Relaxed surfaces of Tl2Tc3ReO16 (P-1)

Miller indices refer to the conventional cell with roughly a = 7.4 Å, b = 8.6 Å, c = 12.1 Å, alpha = 73.5°, beta = 81.0°, gamma = 76.5°. A slab's termination, or an adsorbate's site, needn't be the most stable one. Unless it was free, the lattice is the bulk crystal's, which may come from another functional.

A (110) slab (64 O, 4 Re, 12 Tc and 8 Tl atoms), relaxed in r2SCAN+rVV10 with the first 46 atoms held:
88
Lattice="9.964 0 0 1.5494 11.9617 0 0 0 28.9644" pbc="T T F"
Tl 5.941 1.673 11.491
Tl 6.716 7.654 11.491
O 4.152 0.256 11.684
Re 4.679 10.807 11.784
O 4.696 3.464 11.924
O 2.532 5.173 11.99
O 5.093 6.253 12.123
O 5.599 9.437 12.383
Tc 4.075 4.948 12.635
O 9.369 4.914 12.737
O 3.347 11.109 12.808
O 9.814 2.191 13.243
O 10.482 8.442 13.248
O 2.617 2.301 13.305
O 7.52 7.531 13.492
O 3.192 7.849 13.488
O 6.663 1.464 13.552
Tl 10.504 11.479 13.619
O 6.637 4.274 13.839
O 8.037 10.364 13.803
Tc 1.224 2.205 14.249
O 3.92 4.905 14.311
Tc 1.755 8.059 14.344
Tc 7.653 8.922 14.62
O 3.939 0.114 14.653
Tc 6.635 2.814 14.716
O 1.221 0.745 15.126
O 1.371 6.616 15.162
Tl 8.868 5.502 15.346
O 1.196 3.555 15.413
O 6.216 9.132 15.476
O 1.888 9.449 15.473
O 5.242 2.718 15.659
O 8.009 2.828 15.722
O 8.89 8.538 15.716
O 8.453 0.105 16.227
O 6.061 5.872 16.157
Tc 3.784 0.071 16.329
O 3.809 7.544 16.581
O 4.315 10.728 16.842
O 3.162 1.555 17.04
O 6.876 11.808 16.974
Re 4.729 6.173 17.18
O 3.707 4.763 17.281
Tl 1.918 3.346 17.474
Tl 2.692 9.327 17.474
O 5.721 0.22 6.981
O 5.427 6.685 7.129
O 3.389 8.283 8.121
O 3.229 0.337 8.16
Tl 2.485 10.673 8.191
Tc 4.908 0.269 8.447
Tc 4.639 7.175 8.529
O 9.463 10.549 8.625
O 3.995 5.826 9.301
O 5.472 1.678 9.385
O 6.811 10.829 9.354
O 5.802 8 9.6
O 10.009 4.251 10.127
O 4.04 10.431 10.243
Tc 9.358 10.361 10.301
O 7.78 5.872 10.615
O 8.471 8.95 10.778
O 10.964 10.153 10.803
O 8.82 11.816 11.118
O 7.735 3.064 11.237
Re 8.726 4.51 11.2
O 10.088 1.955 17.727
Re 9.096 0.509 17.764
O 10.552 5.164 17.847
O 8.408 6.828 18.161
O 10.901 8.031 18.186
O 1.628 11.108 18.349
O 5.368 6.55 18.722
Tc 10.014 6.619 18.663
O 7.813 0.769 18.837
O 3.606 8.98 19.364
O 2.386 3.341 19.58
O 2.597 6.152 19.61
O 5.413 11.155 19.663
O 9.909 6.432 20.34
Tc 4.769 9.805 20.435
Tc 2.951 4.75 20.517
O 4.629 4.682 20.805
Tl 6.923 6.308 20.774
O 6.019 8.697 20.843
O 3.981 10.295 21.836
O 2.138 4.799 21.983

A (010) slab (64 O, 4 Re, 12 Tc and 8 Tl atoms), relaxed in r2SCAN+rVV10 with the first 38 atoms held:
88
Lattice="7.4012 0 0 -1.8617 11.9171 0 0 0 30.3313" pbc="T T F"
O 2.232 11.352 12.187
O 5.156 5.041 12.498
Tc 0.733 2.709 12.918
Tc -0.379 8.481 13.047
O 4.854 11.136 13.006
O 1.276 4.292 13.228
O 1.887 1.477 13.529
Re 3.235 11.013 13.529
O 6.613 2.496 13.613
O 0.882 7.326 13.552
O 5.524 7.97 13.624
O 0.001 10.006 13.703
Tc 4.789 5.008 14.144
O 2.916 9.415 14.153
O 3.54 6.222 14.396
O 4.115 3.461 14.539
O 4.77 0.301 14.765
O 6.218 5.295 14.987
Tl 3.039 1.675 15.345
Tl 2.108 7.634 15.345
O 5.4 9.973 15.702
O 1.308 3.049 15.924
O 0.102 11.807 16.15
O 0.677 9.046 16.293
O 1.301 5.852 16.536
Tc -0.572 10.26 16.545
O 4.216 5.262 16.986
O 6.867 0.854 17.076
O 6.094 7.298 17.065
O 3.335 7.941 17.137
O 4.192 1.874 17.16
Re 0.982 4.254 17.16
O 2.941 10.975 17.462
Tc 4.596 6.787 17.642
O -0.637 4.131 17.683
Tc 5.346 0.641 17.771
O -0.94 10.227 18.191
O 1.985 3.916 18.502
Tl 1.395 3.918 7.027
Tl 0.255 9.328 7.026
O -1.363 11.207 7.265
O 5.365 0.288 7.818
O 0.19 1.927 8.007
O -0.524 5.13 8.029
Tc 6.986 0.348 8.271
O -0.899 7.862 8.631
O 3.992 9.49 8.748
O 2.108 7.463 8.851
O 2.663 3.804 9.17
Re 6.353 6.247 9.254
O 1.299 10.099 9.344
O 5.16 2.605 9.563
O 4.701 5.971 9.627
Tc 2.612 8.938 9.554
O 2.854 1.017 9.736
O 5.337 11.809 9.949
Tc 3.543 2.596 10.042
O -0.098 6.045 10.678
Tl -0.044 11.301 11.029
O 0.599 2.465 11.247
O 2.942 8.67 11.21
Tl 2.493 5.865 11.368
O -0.429 8.768 11.353
O 3.458 2.971 11.697
O 4.612 6.673 19.381
O 5.484 0.814 19.488
O 2.696 1.493 19.662
O 1.762 7.102 20.269
O 4.495 3.585 20.378
O 5.305 10.474 20.811
Tc 3.327 2.399 20.931
Tl 5.488 5.563 21.074
Tl 3.022 11.128 21.215
O -1.16 7.779 21.286
O 0.661 9.98 21.251
O -0.134 4.611 21.504
O 2.067 3.185 21.742
Re -0.947 9.476 21.664
Tc 2.462 7.296 21.789
O 3.292 8.817 21.877
O 4.054 1.246 22.033
O 7.116 1.657 22.05
O 3.655 6.02 22.114
Tc -0.336 3.209 22.723
O 1.258 7.231 22.958
O 5.486 3.468 23.271
O -1.185 9.713 23.325
O 0.68 3.31 24.051

A (100) slab (64 O, 4 Re, 12 Tc and 8 Tl atoms), relaxed in r2SCAN+rVV10 with the first 42 atoms held:
88
Lattice="8.5957 0 0 3.399 11.5727 0 0 0 29.0813" pbc="T T F"
O 5.333 5.891 11.744
O 3.602 0.013 11.836
O 6.459 8.558 11.85
Tl 7.16 3.437 11.861
O 3.73 10.962 12.244
O 1.499 2.435 12.317
O 4.331 2.7 12.314
O 9.836 9.589 12.263
O 2.454 5.09 12.428
O 8.025 6.325 12.383
O 6.308 0.808 12.489
O 3.605 8.111 12.54
Tc 6.482 7.008 12.554
Tc 4.655 1.096 12.783
Re 11.415 9.635 12.918
Tc 1.854 3.782 13.392
O 8.978 4.239 14.079
O 6.125 7.138 14.197
O 4.331 0.905 14.426
O 5.622 10.231 14.428
O 5.857 3.826 14.473
O 11.266 9.812 14.608
O 0.796 1.16 14.655
O 2.905 3.407 14.653
O 2.401 6.5 14.884
O 8.145 9.399 15.002
Tc 6.673 9.857 15.689
Re 5.708 4.004 16.164
Tc 0.472 0.97 16.298
O 4.921 5.528 16.542
Tc 2.045 6.63 16.527
O 7.415 1.257 16.593
O 9.098 7.314 16.698
O 6.072 8.549 16.653
O 4.796 2.677 16.837
O 7.286 4.05 16.818
O 4.196 10.938 16.767
O 7.027 11.204 16.764
O 1.526 2.053 17.245
O 2.068 5.081 17.232
Tl 9.962 10.202 17.22
O 3.193 7.748 17.337
O 4.028 9.558 7.193
O 4.045 3.155 7.31
O 7.646 0.54 7.463
O 9.334 5.702 7.759
O 6.489 8.69 7.897
Tc 4.998 9.185 8.504
Re 3.985 3.297 8.993
Tc 7.347 0.264 9.087
O 5.69 0.494 9.42
O 3.273 4.857 9.393
Tc 8.962 5.866 9.385
O 4.338 7.867 9.43
O 7.398 6.512 9.529
O 11.085 10.203 9.46
O 5.352 10.592 9.51
O 2.997 1.999 9.634
O 5.59 3.257 9.596
O 8.391 1.317 10.084
O 9.026 4.336 10.135
Tl 8.278 9.471 10.095
O 10.075 7.044 10.174
Tl 1.699 0.689 10.962
Tl 3.414 6.489 10.95
Tl 3.428 1.377 18.12
Tl 5.113 7.15 18.131
O 7.047 6.595 18.907
O 8.096 9.303 18.947
O 5.332 0.749 18.997
Tl 8.844 4.168 18.986
O 2.13 0.066 19.448
O 11.532 10.382 19.486
O 3.175 3.046 19.571
O 6.038 3.436 19.621
O 9.724 7.127 19.552
O 8.033 1.571 19.661
O 4.189 5.772 19.652
Tc 8.161 7.772 19.697
O 5.253 8.781 19.688
Tc 6.376 1.802 19.995
Re 4.541 10.342 20.088
Tc 3.529 4.454 20.577
O 2.037 4.949 21.184
O 7.788 7.937 21.323
O 6.077 1.526 21.618
O 4.482 10.484 21.771
O 4.499 4.081 21.888

A (1-10) slab (96 O, 6 Re, 18 Tc and 12 Tl atoms), relaxed in r2SCAN+rVV10 with the first 82 atoms held:
132
Lattice="12.0616 0 0 -3.5647 12.0557 0 0 0 32.1608" pbc="T T F"
Tc 2.231 9.831 11.556
O 3.627 8.716 11.739
O -2.308 8.767 11.662
O 0.751 9.043 11.85
O 7.749 1.235 12.218
O 1.757 2.052 12.164
O 5.01 2.759 12.343
O 10.586 2.595 12.507
O 8.228 11.063 12.548
O 5.233 5.909 12.611
O 2.01 6.179 12.672
O -0.806 6.38 12.683
O 2.452 11.074 12.688
O 8.004 6.634 12.78
Tl 5.466 10.752 13.099
O 7.836 3.711 13.335
O -1.19 11.661 13.271
Re 1.885 1.202 13.638
Tc 0.586 5.772 13.571
Re 6.474 6.636 13.619
Tc 7.773 2.065 13.686
O 0.523 4.127 13.922
O 5.985 8.233 13.986
Tl -0.672 9.142 14.158
O 0.355 1.204 14.477
O 9.166 1.458 14.574
O 6.349 1.659 14.585
O 3.126 1.929 14.646
O 2.343 8.819 14.569
O 8.628 8.831 14.709
O 9.835 5.243 14.75
O 3.349 5.079 14.914
O 0.61 6.603 15.039
O 6.602 5.786 15.093
O 4.044 10.85 15.407
O 1.168 11.177 15.518
O 7.102 11.126 15.595
Tc 2.564 10.063 15.701
Tc 8.438 9.996 15.937
O -2.176 10.888 16.013
Tl 4.751 1.207 16.08
Tl 10.782 1.207 16.08
O 8.113 3.581 16.148
Tc 9.561 4.473 16.224
Tc 3.373 4.406 16.46
O 4.769 3.292 16.643
O 10.896 3.343 16.566
O 1.893 3.619 16.754
O 5.327 7.866 17.121
O -0.665 8.683 17.067
O 2.588 9.39 17.247
O 8.164 9.226 17.41
O 6.375 0.484 17.515
O 9.371 5.638 17.452
O 3.153 0.754 17.576
O 0.336 0.955 17.587
O 3.594 5.65 17.592
O 9.146 1.21 17.684
Tl 6.609 5.327 18.002
O -0.048 6.236 18.175
O 5.414 10.342 18.238
Tc 1.728 0.348 18.475
Re 7.617 1.212 18.523
Re -0.537 7.833 18.541
Tc 5.351 8.696 18.59
O -1.899 10.758 18.826
O 7.127 2.808 18.89
Tl 0.47 3.717 19.062
O -2.067 7.835 19.381
O 3.485 3.395 19.473
O 6.743 8.089 19.478
O 3.927 8.29 19.489
O 0.704 8.56 19.549
O 9.77 3.406 19.612
O 7.412 11.874 19.654
O 0.927 11.71 19.818
O 1.753 1.178 19.943
O 7.745 0.361 19.997
O 5.186 5.425 20.311
O 2.31 5.752 20.421
O 8.245 5.702 20.498
Tc 3.706 4.638 20.605
O 0.597 7.524 7.295
O 6.676 8.371 7.733
O 6.412 5.682 7.751
O 0.85 4.966 8.306
Re 0.657 6.619 8.723
Tc 6.64 7.025 8.727
Tl 1.786 2.562 9.341
O -0.835 6.865 9.599
O 8.176 6.89 9.566
O 4.662 2.132 9.687
O 2.031 7.175 9.672
O 11.032 2.221 9.797
O 5.295 7.164 9.838
O 2.207 10.484 10.011
O -2.691 11.082 10.035
O 6.451 4.146 10.431
O 3.596 4.535 10.56
O 7.199 9.445 10.611
O 9.564 4.515 10.715
Tc 4.979 3.393 10.776
Tc 10.874 3.372 11.035
O 0.285 4.245 11.104
Tl 3.613 6.614 11.176
Tl 9.618 6.637 11.194
Tc 8.648 10.101 11.2
Tc 9.351 4.368 20.961
Tl 8.381 7.832 20.967
Tl 2.324 7.855 20.984
O 5.652 10.224 21.057
Tc 7.125 11.097 21.126
O 8.434 9.954 21.446
Tc 0.958 11.076 21.384
O -1.262 5.023 21.55
O 2.341 9.934 21.601
O -0.514 10.323 21.729
O 8.628 3.386 22.125
O 3.729 3.985 22.15
O 0.642 7.305 22.323
O 10.531 0.192 22.363
O 4.84 0.281 22.474
O 3.906 7.294 22.489
O -2.239 7.579 22.595
O 6.772 7.604 22.562
Tl 4.151 11.907 22.82
Tc -0.703 7.443 23.433
Re 5.28 7.849 23.438
O 5.087 9.503 23.855
O -0.739 6.097 24.428
O -0.475 8.787 24.409
O 5.34 6.945 24.866

A (100) slab (96 O, 6 Re, 18 Tc and 12 Tl atoms), relaxed in r2SCAN+rVV10 with the first 54 atoms held:
132
Lattice="8.5957 0 0 3.399 11.5727 0 0 0 36.2495" pbc="T T F"
O 8.978 4.239 14.079
O 6.125 7.138 14.197
O 4.331 0.905 14.426
O 5.622 10.231 14.428
O 5.857 3.826 14.473
O 11.266 9.812 14.608
O 0.796 1.16 14.655
O 2.905 3.407 14.653
O 2.401 6.5 14.884
O 8.145 9.399 15.002
Tc 6.673 9.857 15.689
Re 5.708 4.004 16.164
Tc 0.472 0.97 16.298
O 4.921 5.528 16.542
Tc 2.045 6.63 16.527
O 7.415 1.257 16.593
O 9.098 7.314 16.698
O 6.072 8.549 16.653
O 4.796 2.677 16.837
O 7.286 4.05 16.818
O 4.196 10.938 16.767
O 7.027 11.204 16.764
O 1.526 2.053 17.245
O 2.068 5.081 17.232
Tl 9.962 10.202 17.22
O 3.193 7.748 17.337
Tl 3.418 1.377 18.125
Tl 5.118 7.164 18.125
O 7.043 6.579 18.912
O 5.311 0.702 19.004
Tl 8.87 4.125 19.029
O 8.168 9.246 19.018
O 2.04 0.077 19.412
O 11.545 10.277 19.431
O 3.208 3.123 19.485
O 6.04 3.389 19.482
O 4.164 5.778 19.596
O 9.734 7.013 19.551
O 8.017 1.497 19.657
Tc 8.191 7.697 19.722
O 5.315 8.799 19.708
Tc 6.364 1.784 19.952
Re 4.528 10.324 20.086
Tc 3.563 4.47 20.56
O 2.091 4.928 21.247
O 7.835 7.827 21.365
O 6.04 1.594 21.594
O 7.566 4.515 21.641
O 7.331 10.92 21.596
O 2.506 1.849 21.824
O 4.614 4.096 21.821
O 4.379 10.501 21.776
O 4.11 7.189 22.053
O 9.854 10.088 22.17
O 4.035 9.547 7.193
O 4.015 3.159 7.3
O 7.642 0.546 7.464
O 9.352 5.695 7.764
O 6.493 8.68 7.906
Tc 5.002 9.181 8.508
Re 3.981 3.293 8.983
Tc 7.349 0.26 9.087
O 5.693 0.484 9.429
O 3.282 4.854 9.401
Tc 8.978 5.856 9.391
O 4.34 7.868 9.442
O 7.413 6.497 9.536
O 11.091 10.197 9.451
O 5.356 10.593 9.507
O 2.999 1.995 9.632
O 5.595 3.245 9.562
O 8.393 1.31 10.088
O 9.044 4.325 10.139
Tl 8.289 9.461 10.093
O 10.088 7.035 10.183
Tl 1.705 0.683 10.965
Tl 3.427 6.484 10.961
O 5.35 5.886 11.746
Tl 7.149 3.412 11.822
O 6.48 8.547 11.837
O 7.005 11.569 11.836
O 3.743 10.931 12.231
O 1.504 2.425 12.327
O 4.343 2.683 12.294
O 9.855 9.556 12.25
O 2.465 5.085 12.433
O 8.038 6.318 12.403
O 6.311 0.783 12.499
Tc 6.495 7.001 12.558
O 3.631 8.094 12.564
Tc 4.659 1.081 12.782
Re 2.832 9.616 12.922
Tc 1.853 3.78 13.392
Tc 8.383 10.547 22.857
Re 7.404 4.711 23.328
Tc 2.178 1.673 23.468
O 6.605 6.233 23.685
Tc 3.74 7.327 23.692
O 9.122 1.971 23.751
O 10.794 8.009 23.846
O 7.771 9.242 23.817
O 5.333 0.33 23.922
O 2.494 0.072 23.955
O 6.493 3.396 24.018
O 8.976 4.771 23.999
O 3.231 2.758 24.413
O 3.756 5.78 24.413
Tl 11.682 10.915 24.428
O 4.886 8.442 24.504
Tl 5.132 2.071 25.285
Tl 6.809 7.843 25.289
O 8.744 7.292 26.067
O 9.788 10.002 26.11
O 7.039 1.444 26.161
Tl 1.947 4.866 26.156
O 3.838 0.759 26.617
O 4.88 3.734 26.742
O 2.823 7.83 26.714
O 4.641 11.082 26.687
O 1.144 2.271 26.82
O 7.74 4.13 26.799
O 5.896 6.459 26.808
O 6.954 9.473 26.849
Tc 9.853 8.471 26.859
Tc 8.083 2.495 27.162
Re 6.254 11.034 27.266
Tc 5.234 5.147 27.741
O 3.743 5.648 28.343
O 9.48 8.632 28.485
O 7.791 2.209 28.786
O 6.221 11.168 28.95
O 6.201 4.781 29.057
